Relaxed structures: LuCuO2

In LuCuO2, every Cu atom was replaced by K or Au. Each began in the structure of LuCuO2, and the atoms and the lattice relaxed within its symmetry.

LuCuO2 (R-3m), relaxed in r2SCAN (VASP):
{"group": "R-3m", "cell": {"a": 3.436, "c": 17.141}, "sites": [["Cu", "3b", 0, 0, 0.5], ["Lu", "3a", 0, 0, 0], ["O", "6c", 0, 0, 0.3937]]}

LuCuO2 (R-3m), relaxed in PBEsol (VASP):
{"group": "R-3m", "cell": {"a": 3.421, "c": 17.03}, "sites": [["Cu", "3b", 0, 0, 0.5], ["Lu", "3a", 0, 0, 0], ["O", "6c", 0, 0, 0.3936]]}

LuCuO2 (R-3m), relaxed in LDA (GPAW):
{"group": "R-3m", "cell": {"a": 3.379, "c": 16.891}, "sites": [["Cu", "3b", 0, 0, 0.5], ["Lu", "3a", 0, 0, 0], ["O", "6c", 0, 0, 0.3937]]}

LuCuO2 (R-3m), relaxed in vdW-DF-C09 (SIESTA):
{"group": "R-3m", "cell": {"a": 3.412, "c": 17.192}, "sites": [["Cu", "3b", 0, 0, 0.5], ["Lu", "3a", 0, 0, 0], ["O", "6c", 0, 0, 0.3936]]}

LuKO2 (R-3m), unstable to distortion according to a learned potential, relaxed in r2SCAN (VASP):
{"group": "R-3m", "cell": {"a": 3.417, "c": 21.15}, "sites": [["K", "3b", 0, 0, 0.5], ["Lu", "3a", 0, 0, 0], ["O", "6c", 0, 0, 0.3855]]}

LuKO2 (R-3m), unstable to distortion according to a learned potential, relaxed in PBEsol (VASP):
{"group": "R-3m", "cell": {"a": 3.404, "c": 21.002}, "sites": [["K", "3b", 0, 0, 0.5], ["Lu", "3a", 0, 0, 0], ["O", "6c", 0, 0, 0.3854]]}

LuAuO2 (R-3m), relaxed in PBEsol (VASP):
{"group": "R-3m", "cell": {"a": 3.438, "c": 18.113}, "sites": [["Au", "3b", 0, 0, 0.5], ["Lu", "3a", 0, 0, 0], ["O", "6c", 0, 0, 0.3887]]}

LuAuO2 (R-3m), relaxed in LDA (GPAW):
{"group": "R-3m", "cell": {"a": 3.388, "c": 18.136}, "sites": [["Au", "3b", 0, 0, 0.5], ["Lu", "3a", 0, 0, 0], ["O", "6c", 0, 0, 0.3886]]}

LuAuO2 (R-3m), relaxed in vdW-DF-C09 (SIESTA):
{"group": "R-3m", "cell": {"a": 3.42, "c": 18.382}, "sites": [["Au", "3b", 0, 0, 0.5], ["Lu", "3a", 0, 0, 0], ["O", "6c", 0, 0, 0.3887]]}
